Relaxed structures: bilayer Nb4Co2PdSe12

The layers stand free in vacuum.

One layer alone (2 Co, 4 Nb, 1 Pd and 12 Se atoms), relaxed in r2SCAN+rVV10:
19
Lattice="3.403 0 0 -1.7015 18.1772 0 0 0 25.92" pbc="T T F"
Se 1.702 13.961 13.644
Se 0 11.121 13.82
Se 0 16.925 14.19
Se 1.701 8.278 14.946
Se 1.702 2.219 15.009
Co 0 13.115 15.049
Nb 1.702 15.549 15.597
Se 0 5.199 15.739
Nb 1.702 10.869 15.703
Pd 1.701 0.103 16.236
Se 1.701 13.185 16.734
Nb 0 7.515 16.771
Nb 0 2.835 16.875
Co 1.701 5.268 17.423
Se 0 10.105 17.527
Se 0 16.165 17.463
Se 1.702 1.459 18.282
Se 1.701 7.261 18.654
Se 0 4.422 18.829
